Relaxed structures: PbO on SnSe2

In the stack, the two sheets are strained by up to about 3% to share a cell.

The stack (O20Pb20Se24Sn12), relaxed in r2SCAN+rVV10:
76
Lattice="7.7612 0 0 0 19.7753 0 0 0 23.1975" pbc="T T F"
Se 0.003 2.203 7.006
Se 3.883 2.203 7.006
Se 1.939 5.499 7.013
Se 5.82 5.499 7.013
Se 0.003 8.788 7.01
Se 3.883 8.788 7.01
Se 1.937 12.085 7
Se 5.817 12.085 7
Se 0.006 15.38 6.992
Se 3.886 15.38 6.992
Se 1.937 18.687 6.999
Se 5.817 18.687 6.999
Sn 0 -0.001 8.575
Sn 3.88 -0.001 8.575
Sn 1.941 3.294 8.579
Sn 5.822 3.294 8.579
Sn 0 6.593 8.587
Sn 3.881 6.593 8.587
Sn 1.941 9.892 8.574
Sn 5.821 9.892 8.574
Sn 0 13.187 8.572
Sn 3.881 13.187 8.572
Sn 1.941 16.474 8.562
Sn 5.822 16.474 8.562
Se 3.874 11.001 10.147
Se 7.755 11.001 10.147
Se 3.868 17.56 10.134
Se 7.749 17.56 10.134
Se 1.948 1.086 10.164
Se 5.828 1.086 10.164
Se 3.876 4.386 10.161
Se 7.757 4.386 10.161
Se 1.944 7.698 10.168
Se 5.824 7.698 10.168
Se 1.949 14.282 10.155
Se 5.83 14.282 10.155
Pb 0.307 2.151 13.757
Pb 4.187 2.151 13.757
Pb 0.31 6.106 13.759
Pb 4.191 6.106 13.759
Pb 0.314 10.045 13.771
Pb 4.194 10.045 13.771
Pb 0.305 14.01 13.759
Pb 4.186 14.01 13.759
Pb 0.317 17.976 13.781
Pb 4.197 17.976 13.781
O 0.309 0.179 14.975
O 4.19 0.179 14.975
O 2.247 2.149 15.002
O 6.128 2.149 15.002
O 0.309 4.126 14.962
O 4.19 4.126 14.962
O 2.249 6.101 15.005
O 6.13 6.101 15.005
O 0.31 8.074 14.977
O 4.19 8.074 14.977
O 2.252 10.056 15.015
O 6.133 10.056 15.015
O 0.309 12.034 14.965
O 4.19 12.034 14.965
O 2.246 14.012 15.005
O 6.127 14.012 15.005
O 0.309 15.987 14.97
O 4.19 15.987 14.97
O 2.254 17.968 15.023
O 6.135 17.968 15.023
Pb 2.251 0.178 16.208
Pb 6.131 0.178 16.208
Pb 2.25 4.125 16.201
Pb 6.13 4.125 16.201
Pb 2.251 8.076 16.209
Pb 6.132 8.076 16.209
Pb 2.25 12.036 16.202
Pb 6.131 12.036 16.202
Pb 2.251 15.985 16.206
Pb 6.131 15.985 16.206
